Relaxed point defects in Na3BN2 (P21/c)

Each is one defect in a periodic cell, named by the atoms that it adds and removes. Nearby atoms may have rearranged, and its site needn't be the most stable one. Unless it was free, the lattice is the bulk crystal's, which may come from another functional.

One B vacancy (B15N32Na48, net moment 1 μB), relaxed in r2SCAN:
95
Lattice="-2.8388 7.8874 7.2845 2.8388 7.8874 -7.2845 -17.0354 0 14.5726" pbc="T T T"
N 1.602 5.501 -4.597
Na -0.312 7.663 -2.757
N -2.526 8.455 -2.022
Na -0.919 10.167 -1.388
B -0.713 5.338 -1.291
N 0.304 6.154 -0.958
N 0.356 13.92 -0.987
Na -4.259 8.121 -0.074
Na -1.46 7.636 0.056
Na -1.641 4.187 0.922
Na -1.729 11.876 0.889
Na -4.748 5.578 1.347
B -5.023 10.376 1.276
N -3.901 3.362 1.637
N -4 11.178 1.631
N -3.202 7.291 1.994
Na -2.458 1.57 2.334
Na -2.383 9.495 2.298
B -2.151 6.532 2.358
B -2.208 14.263 2.38
N -6.805 5.631 2.688
N -1.094 5.782 2.715
Na -5.414 8.034 2.741
Na -5.625 3.675 3.595
Na -5.675 11.563 3.579
Na -2.846 4.233 3.684
Na -2.926 11.989 3.714
Na -8.802 7.714 4.526
Na -3.153 7.694 4.549
N -7.412 10.084 4.582
B -6.381 1.388 4.93
B -6.397 9.263 4.918
Na -6.194 6.21 4.97
Na -6.174 14.105 5.005
N -5.391 8.431 5.26
N -11.018 8.474 5.283
N -4.612 4.51 5.671
N -4.564 12.395 5.663
Na -9.445 10.187 5.913
B -9.231 5.348 6.015
B -3.539 5.263 5.981
Na -3.792 10.141 5.993
N -8.201 6.148 6.349
N -8.229 13.997 6.33
Na -6.818 3.756 6.42
Na -6.775 11.642 6.404
Na -12.731 8.04 7.171
Na -7.061 8.14 7.235
Na -4.437 7.282 7.302
Na -9.942 7.652 7.339
N -8.886 1.691 8.208
Na -10.273 4.105 8.177
N -8.793 9.647 8.229
Na -10.171 11.987 8.154
Na -7.611 5.54 8.649
B -7.762 10.442 8.577
Na -13.352 5.651 8.747
N -12.489 3.357 8.935
N -12.461 11.126 9.074
N -6.048 7.227 9.338
N -11.654 7.375 9.272
Na -10.899 1.626 9.561
B -10.673 6.516 9.624
Na -10.728 9.53 9.6
B -10.667 14.328 9.63
Na -13.601 8.751 9.892
N -9.677 5.682 9.98
Na -8.235 7.991 10.041
Na -14.212 3.631 10.88
Na -14.192 11.671 10.866
Na -11.411 4.182 10.985
Na -11.355 12.079 11.064
Na -11.69 7.665 11.807
N -15.916 10.126 11.826
N -10.241 10.089 11.887
Na -14.684 6.278 12.141
B -14.907 1.363 12.236
B -14.899 9.311 12.173
Na -14.655 14.133 12.285
N -13.875 8.504 12.511
N -13.14 4.523 12.942
N -13.086 12.422 12.95
Na -12.304 10.179 13.213
B -12.106 5.321 13.276
Na -15.4 3.784 13.666
Na -15.337 11.691 13.703
Na -15.59 8.127 14.483
Na -12.842 7.608 14.607
N -17.356 9.615 15.508
N -16.455 3.134 15.787
Na -16.124 5.584 15.907
B -16.335 10.423 15.859
N -14.516 7.266 16.573
Na -16.747 8.037 17.32
N -18.809 10.011 19.198
